Relaxed crystal structures

CrAsO4 (Imma), relaxed in r2SCAN+U:
{"group": "Imma", "cell": {"a": 10.623, "b": 13.338, "c": 6.499}, "sites": [["Cr", "4a", 0, 0, 0], ["Cr", "8g", 0.25, 0.1357, 0.25], ["As", "4e", 0, 0.25, 0.061], ["As", "8g", 0.25, 0.5742, 0.25], ["O", "8h", 0, 0.1439, 0.925], ["O", "8i", 0.1287, 0.25, 0.2198], ["O", "16j", 0.1357, 0.0184, 0.2078], ["O", "16j", 0.2146, 0.1414, 0.5452]]}

HgCr2O4 (Fd-3m), relaxed in HSE06:
{"group": "Fd-3m", "origin": 2, "cell": {"a": 8.668}, "sites": [["Hg", "8a", 0.125, 0.125, 0.125], ["Cr", "16d", 0.5, 0.5, 0.5], ["O", "32e", 0.2706, 0.2706, 0.2706]]}

YCrO4 (I41/a), relaxed in r2SCAN+U:
{"group": "I4_1/a", "origin": 2, "cell": {"a": 5.002, "c": 11.254}, "sites": [["Y", "4b", 0, 0.25, 0.625], ["Cr", "4a", 0, 0.25, 0.125], ["O", "16f", 0.1428, -0.0068, 0.2024]]}

CrSbO4 (Cmmm), relaxed in r2SCAN+U:
{"group": "Cmmm", "cell": {"a": 6.391, "b": 6.563, "c": 3.09}, "sites": [["Cr", "2a", 0, 0, 0], ["Sb", "2c", 0.5, 0, 0.5], ["O", "4h", 0.1948, 0, 0.5], ["O", "4i", 0, 0.3049, 0]]}

Cr4Sb3AsO16 (Fmmm), relaxed in r2SCAN+U:
{"group": "Fmmm", "cell": {"a": 12.663, "b": 13.042, "c": 6.094}, "sites": [["As", "4a", 0, 0, 0], ["Sb", "4b", 0, 0, 0.5], ["Sb", "8e", 0.25, 0.25, 0], ["Cr", "8c", 0, 0.25, 0.25], ["Cr", "8d", 0.25, 0, 0.25], ["O", "8g", 0.1451, 0, 0], ["O", "8g", 0.3467, 0, 0], ["O", "16o", 0.0973, 0.2552, 0], ["O", "16m", 0, 0.0946, 0.2349], ["O", "16k", 0.25, 0.1518, 0.25]]}

Cr3Sb2AsO12 (Cmmm), relaxed in r2SCAN+U:
{"group": "Cmmm", "cell": {"a": 6.313, "b": 19.561, "c": 3.033}, "sites": [["As", "2a", 0, 0, 0], ["Sb", "4i", 0, 0.3329, 0], ["Cr", "2c", 0.5, 0, 0.5], ["Cr", "4j", 0, 0.1636, 0.5], ["O", "4g", 0.2906, 0, 0], ["O", "8p", 0.3054, 0.3349, 0], ["O", "4j", 0, 0.0607, 0.5], ["O", "4j", 0, 0.2669, 0.5], ["O", "4j", 0, 0.3989, 0.5]]}

Cr4Sb3AsO16 (Pmm2), relaxed in r2SCAN+U:
{"group": "Pmm2", "cell": {"a": 6.451, "b": 6.461, "c": 6.057}, "sites": [["As", "1a", 0, 0, 0], ["Sb", "1d", 0.5, 0.5, 0.5026], ["Sb", "1b", 0, 0.5, 0.2483], ["Sb", "1c", 0.5, 0, 0.7572], ["Cr", "1a", 0, 0, 0.5143], ["Cr", "1d", 0.5, 0.5, 0.0146], ["Cr", "1b", 0, 0.5, 0.7686], ["Cr", "1c", 0.5, 0, 0.2646], ["O", "2e", 0.2981, 0, 0.0082], ["O", "2e", 0.3037, 0, 0.5111], ["O", "2f", 0.1978, 0.5, 0.0081], ["O", "2f", 0.1899, 0.5, 0.5067], ["O", "2g", 0, 0.1843, 0.2409], ["O", "2g", 0, 0.1871, 0.7768], ["O", "2h", 0.5, 0.3038, 0.2599], ["O", "2h", 0.5, 0.3082, 0.7575]]}

Cr4Sb3AsO16 (Immm), relaxed in r2SCAN+U:
{"group": "Immm", "cell": {"a": 6.343, "b": 6.524, "c": 12.157}, "sites": [["As", "2a", 0, 0, 0], ["Sb", "2c", 0.5, 0.5, 0], ["Sb", "4i", 0, 0, 0.2459], ["Cr", "4j", 0.5, 0, 0.1235], ["Cr", "4j", 0.5, 0, 0.3776], ["O", "4e", 0.2899, 0, 0], ["O", "4f", 0.1961, 0.5, 0], ["O", "8m", 0.3061, 0, 0.2498], ["O", "8l", 0, 0.1897, 0.1162], ["O", "8l", 0, 0.1956, 0.3736]]}
